Relaxed crystal structures

Ca2Ge (Fm-3m), relaxed in r2SCAN+rVV10:
{"group": "Fm-3m", "cell": {"a": 7.135}, "sites": [["Ge", "4a", 0, 0, 0], ["Ca", "8c", 0.25, 0.25, 0.25]]}
